Relaxed point defects in NiV3O6 (R3)

Each is one defect in a periodic cell, named by the atoms that it adds and removes. Nearby atoms may have rearranged, and its site needn't be the most stable one. Unless it was free, the lattice is the bulk crystal's, which may come from another functional.

One O vacancy (Ni8O47V24, net moment 26 μB), relaxed in r2SCAN:
79
Lattice="4.9234 8.5276 0 0 -17.0552 0 0 -28.4254 -9.2727" pbc="T T T"
Ni 2.475 -38.383 -9.072
Ni 0 -42.643 -9.029
Ni 2.421 -29.853 -9.03
Ni 4.907 -25.575 -9.014
O 0.73 -38.471 -8.11
O 0.944 -35.591 -8.112
O 3.166 -34.192 -8.131
O 0.753 -32.522 -8.087
O 3.386 -31.311 -8.105
O 0.586 -30.011 -8.091
O 3.252 -28.301 -8.107
O 0.937 -27.09 -8.127
O 3.142 -25.667 -8.114
O 0.802 -24.016 -8.134
O 3.25 -19.78 -8.105
V 2.484 -32.712 -7.165
V 4.923 -28.431 -7.158
V 2.38 -24.234 -7.096
V 4.874 -19.873 -7.142
V 2.461 -27.034 -6.754
V 2.453 -18.466 -6.753
V 4.907 -14.205 -6.755
V 0.169 -31.295 -6.64
O 1.554 -28.47 -5.851
O 4.009 -24.156 -5.919
O 1.706 -22.794 -5.883
O 4.124 -21.288 -5.882
O 4.058 -15.655 -5.85
O 1.749 -31.317 -5.799
O 4.16 -27.05 -5.843
O 1.654 -25.551 -5.833
O 1.572 -19.923 -5.842
O 4.138 -18.514 -5.834
O 1.661 -16.966 -5.848
O 4.123 -12.71 -5.826
V 2.459 -21.317 -4.856
V 4.917 -17.057 -4.817
V 0.001 -17.045 -4.85
V 2.503 -12.737 -4.787
Ni 2.463 -24.158 -4.383
Ni 0.013 -19.889 -4.39
Ni 4.921 -19.892 -4.386
Ni 2.492 -15.627 -4.355
O 0.703 -24.238 -3.483
O 0.959 -21.384 -3.465
O 3.169 -19.977 -3.487
O 0.803 -18.322 -3.473
O 3.418 -17.108 -3.47
O 0.707 -15.706 -3.496
O 0.957 -12.839 -3.471
O 0.807 -9.805 -3.47
O 3.413 -8.575 -3.486
O 3.271 -5.545 -3.493
O 3.282 -14.052 -3.447
O 3.187 -11.435 -3.436
V 0.027 -22.744 -2.507
V 2.464 -18.468 -2.532
V 0.006 -14.205 -2.518
V 2.452 -9.925 -2.516
V 0 -17.035 -2.119
V 2.442 -12.784 -2.087
V 0.001 -8.514 -2.099
V 2.488 -4.294 -2.136
O 1.688 -17.117 -1.198
O 1.574 -14.242 -1.204
O 1.682 -11.281 -1.162
O 4.03 -9.941 -1.166
O 1.689 -8.549 -1.221
O 4.107 -7.028 -1.213
O 1.568 -5.704 -1.187
O 4.164 -4.3 -1.21
O 1.685 -2.779 -1.217
O 4.031 -1.437 -1.199
O 4.112 1.497 -1.197
O 4.139 -12.806 -1.131
V 0.061 -2.818 -0.278
V 2.453 -7.107 -0.2
V 4.91 -2.839 -0.197
V 2.448 1.419 -0.196
